Relaxed structures from a DFT study of atomic Ir adsorbed on Ir(111) precovered with 3.9 O per nm²

They can include metastable forms and reference structures, such as a clean host or a free molecule. Learned potentials proposed many of the starting structures, and made any amorphous part.

A slab (Ir97O4), relaxed in rev-vdW-DF2 with the first 64 atoms held:
101
Lattice="10.9144 0 0 -5.4572 9.4522 0 0 0 27.5" pbc="T T F"
Ir 1.364 0.788 6
Ir 4.093 0.788 6
Ir 6.822 0.788 6
Ir 9.55 0.788 6
Ir 0 3.151 6
Ir 2.729 3.151 6
Ir 5.457 3.151 6
Ir 8.186 3.151 6
Ir -1.364 5.514 6
Ir 1.364 5.514 6
Ir 4.093 5.514 6
Ir 6.822 5.514 6
Ir -2.729 7.877 6
Ir 0 7.877 6
Ir 2.729 7.877 6
Ir 5.457 7.877 6
Ir 0 0 8.228
Ir 2.729 0 8.228
Ir 5.457 0 8.228
Ir 8.186 0 8.228
Ir -1.364 2.363 8.228
Ir 1.364 2.363 8.228
Ir 4.093 2.363 8.228
Ir 6.822 2.363 8.228
Ir -2.729 4.726 8.228
Ir 0 4.726 8.228
Ir 2.729 4.726 8.228
Ir 5.457 4.726 8.228
Ir -4.093 7.089 8.228
Ir -1.364 7.089 8.228
Ir 1.364 7.089 8.228
Ir 4.093 7.089 8.228
Ir 0 1.575 10.456
Ir 2.729 1.575 10.456
Ir 5.457 1.575 10.456
Ir 8.186 1.575 10.456
Ir -1.364 3.938 10.456
Ir 1.364 3.938 10.456
Ir 4.093 3.938 10.456
Ir 6.822 3.938 10.456
Ir -2.729 6.301 10.456
Ir 0 6.301 10.456
Ir 2.729 6.301 10.456
Ir 5.457 6.301 10.456
Ir -4.093 8.665 10.456
Ir -1.364 8.665 10.456
Ir 1.364 8.665 10.456
Ir 4.093 8.665 10.456
Ir 1.364 0.788 12.684
Ir 4.093 0.788 12.684
Ir 6.822 0.788 12.684
Ir 9.55 0.788 12.684
Ir 0 3.151 12.684
Ir 2.729 3.151 12.684
Ir 5.457 3.151 12.684
Ir 8.186 3.151 12.684
Ir -1.364 5.514 12.684
Ir 1.364 5.514 12.684
Ir 4.093 5.514 12.684
Ir 6.822 5.514 12.684
Ir -2.729 7.877 12.684
Ir 0 7.877 12.684
Ir 2.729 7.877 12.684
Ir 5.457 7.877 12.684
Ir 0.005 0.001 14.877
Ir 2.732 0.005 14.891
Ir -1.352 2.361 14.879
Ir 1.368 2.373 14.926
Ir 4.1 2.398 14.931
Ir 6.835 2.358 14.886
Ir -2.724 4.735 14.912
Ir 0.009 4.728 14.892
Ir 2.752 4.721 14.919
Ir 5.458 4.728 14.914
Ir -4.085 7.082 14.912
Ir -1.378 7.06 14.95
Ir 1.366 7.083 14.882
Ir 4.082 7.088 14.899
Ir 2.73 9.449 14.879
Ir -0.005 9.45 14.88
Ir 5.479 1.536 17.065
Ir 0.057 1.598 17.146
Ir 2.744 1.581 17.071
Ir 8.19 1.552 17.138
Ir 6.942 3.796 17.076
Ir -1.337 3.928 17.071
Ir 2.745 6.352 17.136
Ir 5.4 6.457 17.069
Ir -4.034 8.687 17.074
Ir -1.35 8.673 17.075
Ir 1.329 8.683 17.065
Ir 4.077 8.654 17.129
Ir 1.386 3.901 17.161
Ir -2.701 6.3 17.233
Ir -0.003 6.31 17.155
Ir 4.163 3.909 17.279
O 9.57 0.771 18.417
O 1.397 5.518 18.421
Ir 6.163 5.134 18.993
O 4.554 4.194 19.24
O -3.149 6.044 19.234

A slab (Ir97O4), relaxed in rev-vdW-DF2 with the first 64 atoms held:
101
Lattice="10.9144 0 0 -5.4572 9.4522 0 0 0 27.5" pbc="T T F"
Ir 1.364 0.788 6
Ir 4.093 0.788 6
Ir 6.822 0.788 6
Ir 9.55 0.788 6
Ir 0 3.151 6
Ir 2.729 3.151 6
Ir 5.457 3.151 6
Ir 8.186 3.151 6
Ir -1.364 5.514 6
Ir 1.364 5.514 6
Ir 4.093 5.514 6
Ir 6.822 5.514 6
Ir -2.729 7.877 6
Ir 0 7.877 6
Ir 2.729 7.877 6
Ir 5.457 7.877 6
Ir 0 0 8.228
Ir 2.729 0 8.228
Ir 5.457 0 8.228
Ir 8.186 0 8.228
Ir -1.364 2.363 8.228
Ir 1.364 2.363 8.228
Ir 4.093 2.363 8.228
Ir 6.822 2.363 8.228
Ir -2.729 4.726 8.228
Ir 0 4.726 8.228
Ir 2.729 4.726 8.228
Ir 5.457 4.726 8.228
Ir -4.093 7.089 8.228
Ir -1.364 7.089 8.228
Ir 1.364 7.089 8.228
Ir 4.093 7.089 8.228
Ir 0 1.575 10.456
Ir 2.729 1.575 10.456
Ir 5.457 1.575 10.456
Ir 8.186 1.575 10.456
Ir -1.364 3.938 10.456
Ir 1.364 3.938 10.456
Ir 4.093 3.938 10.456
Ir 6.822 3.938 10.456
Ir -2.729 6.301 10.456
Ir 0 6.301 10.456
Ir 2.729 6.301 10.456
Ir 5.457 6.301 10.456
Ir -4.093 8.665 10.456
Ir -1.364 8.665 10.456
Ir 1.364 8.665 10.456
Ir 4.093 8.665 10.456
Ir 1.364 0.788 12.684
Ir 4.093 0.788 12.684
Ir 6.822 0.788 12.684
Ir 9.55 0.788 12.684
Ir 0 3.151 12.684
Ir 2.729 3.151 12.684
Ir 5.457 3.151 12.684
Ir 8.186 3.151 12.684
Ir -1.364 5.514 12.684
Ir 1.364 5.514 12.684
Ir 4.093 5.514 12.684
Ir 6.822 5.514 12.684
Ir -2.729 7.877 12.684
Ir 0 7.877 12.684
Ir 2.729 7.877 12.684
Ir 5.457 7.877 12.684
Ir 2.731 0.002 14.89
Ir 5.458 0.003 14.881
Ir -1.359 2.363 14.887
Ir 1.363 2.37 14.923
Ir 4.098 2.384 14.915
Ir 6.838 2.365 14.905
Ir -2.726 4.741 14.916
Ir 0.007 4.726 14.89
Ir 2.742 4.722 14.907
Ir 5.451 4.721 14.905
Ir -4.079 7.082 14.92
Ir -1.36 7.072 14.923
Ir 1.374 7.083 14.884
Ir 4.093 7.09 14.921
Ir -5.454 9.449 14.883
Ir 2.735 9.45 14.886
Ir 5.475 1.543 17.067
Ir 0.047 1.592 17.148
Ir 2.73 1.573 17.066
Ir -1.357 3.934 17.071
Ir 6.863 3.886 17.09
Ir 2.753 6.341 17.135
Ir 5.44 6.346 17.08
Ir 4.101 8.629 17.138
Ir -4.04 8.68 17.076
Ir -1.347 8.672 17.07
Ir 1.335 8.683 17.065
Ir 8.17 1.583 17.152
Ir 1.363 3.894 17.152
Ir 4.116 3.899 17.206
Ir -2.682 6.314 17.184
Ir -0.005 6.315 17.156
O 9.563 0.772 18.409
O 1.393 5.51 18.415
O 4.604 4.222 19.11
O -3.111 6.077 19.14
Ir 6.205 5.155 19.217

A slab (Ir97O4), relaxed in rev-vdW-DF2 with the first 64 atoms held:
101
Lattice="10.9144 0 0 -5.4572 9.4522 0 0 0 27.5" pbc="T T F"
Ir 1.364 0.788 6
Ir 4.093 0.788 6
Ir 6.822 0.788 6
Ir 9.55 0.788 6
Ir 0 3.151 6
Ir 2.729 3.151 6
Ir 5.457 3.151 6
Ir 8.186 3.151 6
Ir -1.364 5.514 6
Ir 1.364 5.514 6
Ir 4.093 5.514 6
Ir 6.822 5.514 6
Ir -2.729 7.877 6
Ir 0 7.877 6
Ir 2.729 7.877 6
Ir 5.457 7.877 6
Ir 0 0 8.228
Ir 2.729 0 8.228
Ir 5.457 0 8.228
Ir 8.186 0 8.228
Ir -1.364 2.363 8.228
Ir 1.364 2.363 8.228
Ir 4.093 2.363 8.228
Ir 6.822 2.363 8.228
Ir -2.729 4.726 8.228
Ir 0 4.726 8.228
Ir 2.729 4.726 8.228
Ir 5.457 4.726 8.228
Ir -4.093 7.089 8.228
Ir -1.364 7.089 8.228
Ir 1.364 7.089 8.228
Ir 4.093 7.089 8.228
Ir 0 1.575 10.456
Ir 2.729 1.575 10.456
Ir 5.457 1.575 10.456
Ir 8.186 1.575 10.456
Ir -1.364 3.938 10.456
Ir 1.364 3.938 10.456
Ir 4.093 3.938 10.456
Ir 6.822 3.938 10.456
Ir -2.729 6.301 10.456
Ir 0 6.301 10.456
Ir 2.729 6.301 10.456
Ir 5.457 6.301 10.456
Ir -4.093 8.665 10.456
Ir -1.364 8.665 10.456
Ir 1.364 8.665 10.456
Ir 4.093 8.665 10.456
Ir 1.364 0.788 12.684
Ir 4.093 0.788 12.684
Ir 6.822 0.788 12.684
Ir 9.55 0.788 12.684
Ir 0 3.151 12.684
Ir 2.729 3.151 12.684
Ir 5.457 3.151 12.684
Ir 8.186 3.151 12.684
Ir -1.364 5.514 12.684
Ir 1.364 5.514 12.684
Ir 4.093 5.514 12.684
Ir 6.822 5.514 12.684
Ir -2.729 7.877 12.684
Ir 0 7.877 12.684
Ir 2.729 7.877 12.684
Ir 5.457 7.877 12.684
Ir 0.006 0.016 14.91
Ir 2.731 0.003 14.888
Ir -1.358 2.363 14.872
Ir 1.363 2.36 14.917
Ir 4.101 2.393 14.929
Ir 6.835 2.358 14.888
Ir -2.709 4.723 14.932
Ir 0.007 4.723 14.885
Ir 2.745 4.703 14.949
Ir 5.462 4.724 14.913
Ir -4.086 7.076 14.911
Ir -1.393 7.065 14.93
Ir 1.364 7.08 14.885
Ir 4.096 7.095 14.886
Ir -0.003 9.45 14.875
Ir 2.729 9.45 14.874
Ir 2.793 1.549 17.078
Ir 5.485 1.534 17.066
Ir 8.158 1.536 17.138
Ir 6.948 3.796 17.073
Ir -1.316 3.944 17.136
Ir 1.414 3.965 17.138
Ir 0.023 6.334 17.079
Ir 2.71 6.324 17.06
Ir 5.399 6.456 17.072
Ir 1.332 8.641 17.064
Ir 4.074 8.644 17.123
Ir -4.029 8.682 17.076
Ir -1.352 8.668 17.077
Ir 0.076 1.551 17.224
Ir -2.696 6.294 17.226
Ir 4.121 3.932 17.284
O 9.489 0.727 18.431
O 0.044 3.218 18.458
Ir 6.138 5.114 18.991
O 4.537 4.16 19.244
O -3.18 6.04 19.216

A slab (Ir97O4), relaxed in rev-vdW-DF2 with the first 64 atoms held:
101
Lattice="10.9144 0 0 -5.4572 9.4522 0 0 0 27.5" pbc="T T F"
Ir 1.364 0.788 6
Ir 4.093 0.788 6
Ir 6.822 0.788 6
Ir 9.55 0.788 6
Ir 0 3.151 6
Ir 2.729 3.151 6
Ir 5.457 3.151 6
Ir 8.186 3.151 6
Ir -1.364 5.514 6
Ir 1.364 5.514 6
Ir 4.093 5.514 6
Ir 6.822 5.514 6
Ir -2.729 7.877 6
Ir 0 7.877 6
Ir 2.729 7.877 6
Ir 5.457 7.877 6
Ir 0 0 8.228
Ir 2.729 0 8.228
Ir 5.457 0 8.228
Ir 8.186 0 8.228
Ir -1.364 2.363 8.228
Ir 1.364 2.363 8.228
Ir 4.093 2.363 8.228
Ir 6.822 2.363 8.228
Ir -2.729 4.726 8.228
Ir 0 4.726 8.228
Ir 2.729 4.726 8.228
Ir 5.457 4.726 8.228
Ir -4.093 7.089 8.228
Ir -1.364 7.089 8.228
Ir 1.364 7.089 8.228
Ir 4.093 7.089 8.228
Ir 0 1.575 10.456
Ir 2.729 1.575 10.456
Ir 5.457 1.575 10.456
Ir 8.186 1.575 10.456
Ir -1.364 3.938 10.456
Ir 1.364 3.938 10.456
Ir 4.093 3.938 10.456
Ir 6.822 3.938 10.456
Ir -2.729 6.301 10.456
Ir 0 6.301 10.456
Ir 2.729 6.301 10.456
Ir 5.457 6.301 10.456
Ir -4.093 8.665 10.456
Ir -1.364 8.665 10.456
Ir 1.364 8.665 10.456
Ir 4.093 8.665 10.456
Ir 1.364 0.788 12.684
Ir 4.093 0.788 12.684
Ir 6.822 0.788 12.684
Ir 9.55 0.788 12.684
Ir 0 3.151 12.684
Ir 2.729 3.151 12.684
Ir 5.457 3.151 12.684
Ir 8.186 3.151 12.684
Ir -1.364 5.514 12.684
Ir 1.364 5.514 12.684
Ir 4.093 5.514 12.684
Ir 6.822 5.514 12.684
Ir -2.729 7.877 12.684
Ir 0 7.877 12.684
Ir 2.729 7.877 12.684
Ir 5.457 7.877 12.684
Ir 0.008 0.016 14.909
Ir 2.735 0.001 14.888
Ir 5.46 0.003 14.874
Ir 8.19 -0.001 14.882
Ir 1.372 2.367 14.887
Ir 4.111 2.377 14.936
Ir 6.824 2.37 14.896
Ir 9.539 2.357 14.911
Ir -2.708 4.732 14.942
Ir 0.007 4.721 14.884
Ir 2.73 4.706 14.938
Ir 5.455 4.722 14.899
Ir -4.077 7.077 14.911
Ir -1.373 7.076 14.911
Ir 1.372 7.102 14.91
Ir 4.105 7.077 14.897
Ir 0.02 1.542 17.139
Ir 2.778 1.541 17.077
Ir 5.448 1.547 17.134
Ir 8.185 1.55 17.115
Ir -1.343 3.916 17.126
Ir 1.386 3.945 17.143
Ir 6.843 3.925 17.076
Ir 0.02 6.348 17.075
Ir 2.713 6.309 17.067
Ir 5.434 6.337 17.088
Ir -1.396 8.648 17.071
Ir 1.385 8.63 17.144
Ir -4.082 8.702 17.074
Ir 4.144 8.651 17.067
Ir 4.08 3.922 17.203
Ir -2.67 6.306 17.198
O 6.826 0.763 18.441
O 0.022 3.133 18.442
O 4.586 4.221 19.125
O -3.126 6.075 19.134
Ir 6.187 5.151 19.218

A slab (Ir97O4), relaxed in rev-vdW-DF2 with the first 64 atoms held:
101
Lattice="10.9144 0 0 -5.4572 9.4522 0 0 0 27.5" pbc="T T F"
Ir 1.364 0.788 6
Ir 4.093 0.788 6
Ir 6.822 0.788 6
Ir 9.55 0.788 6
Ir 0 3.151 6
Ir 2.729 3.151 6
Ir 5.457 3.151 6
Ir 8.186 3.151 6
Ir -1.364 5.514 6
Ir 1.364 5.514 6
Ir 4.093 5.514 6
Ir 6.822 5.514 6
Ir -2.729 7.877 6
Ir 0 7.877 6
Ir 2.729 7.877 6
Ir 5.457 7.877 6
Ir 0 0 8.228
Ir 2.729 0 8.228
Ir 5.457 0 8.228
Ir 8.186 0 8.228
Ir -1.364 2.363 8.228
Ir 1.364 2.363 8.228
Ir 4.093 2.363 8.228
Ir 6.822 2.363 8.228
Ir -2.729 4.726 8.228
Ir 0 4.726 8.228
Ir 2.729 4.726 8.228
Ir 5.457 4.726 8.228
Ir -4.093 7.089 8.228
Ir -1.364 7.089 8.228
Ir 1.364 7.089 8.228
Ir 4.093 7.089 8.228
Ir 0 1.575 10.456
Ir 2.729 1.575 10.456
Ir 5.457 1.575 10.456
Ir 8.186 1.575 10.456
Ir -1.364 3.938 10.456
Ir 1.364 3.938 10.456
Ir 4.093 3.938 10.456
Ir 6.822 3.938 10.456
Ir -2.729 6.301 10.456
Ir 0 6.301 10.456
Ir 2.729 6.301 10.456
Ir 5.457 6.301 10.456
Ir -4.093 8.665 10.456
Ir -1.364 8.665 10.456
Ir 1.364 8.665 10.456
Ir 4.093 8.665 10.456
Ir 1.364 0.788 12.684
Ir 4.093 0.788 12.684
Ir 6.822 0.788 12.684
Ir 9.55 0.788 12.684
Ir 0 3.151 12.684
Ir 2.729 3.151 12.684
Ir 5.457 3.151 12.684
Ir 8.186 3.151 12.684
Ir -1.364 5.514 12.684
Ir 1.364 5.514 12.684
Ir 4.093 5.514 12.684
Ir 6.822 5.514 12.684
Ir -2.729 7.877 12.684
Ir 0 7.877 12.684
Ir 2.729 7.877 12.684
Ir 5.457 7.877 12.684
Ir 5.459 0.004 14.882
Ir 9.546 2.347 14.925
Ir 1.365 2.356 14.912
Ir 4.108 2.372 14.923
Ir 6.828 2.369 14.892
Ir -2.723 4.741 14.924
Ir 0.006 4.723 14.885
Ir 2.743 4.719 14.914
Ir 5.453 4.726 14.887
Ir -4.072 7.092 14.928
Ir -1.371 7.077 14.907
Ir 1.372 7.104 14.907
Ir 4.11 7.093 14.917
Ir -2.731 9.449 14.897
Ir 2.741 9.449 14.894
Ir -5.453 9.451 14.853
Ir 0.013 1.605 17.146
Ir 2.771 1.581 17.067
Ir 5.441 1.553 17.134
Ir 8.186 1.591 17.119
Ir -1.317 3.914 17.072
Ir 1.361 3.936 17.078
Ir 6.833 3.931 17.072
Ir 0.03 6.302 17.074
Ir 2.715 6.321 17.067
Ir 5.444 6.291 17.076
Ir -1.391 8.646 17.07
Ir 1.365 8.634 17.136
Ir 4.108 8.637 17.126
Ir -4.043 8.682 17.141
Ir 4.068 3.923 17.216
Ir -2.66 6.301 17.212
O 6.825 0.78 18.432
O -5.445 9.447 18.42
O 4.579 4.216 19.133
O -3.124 6.05 19.138
Ir 6.187 5.132 19.23
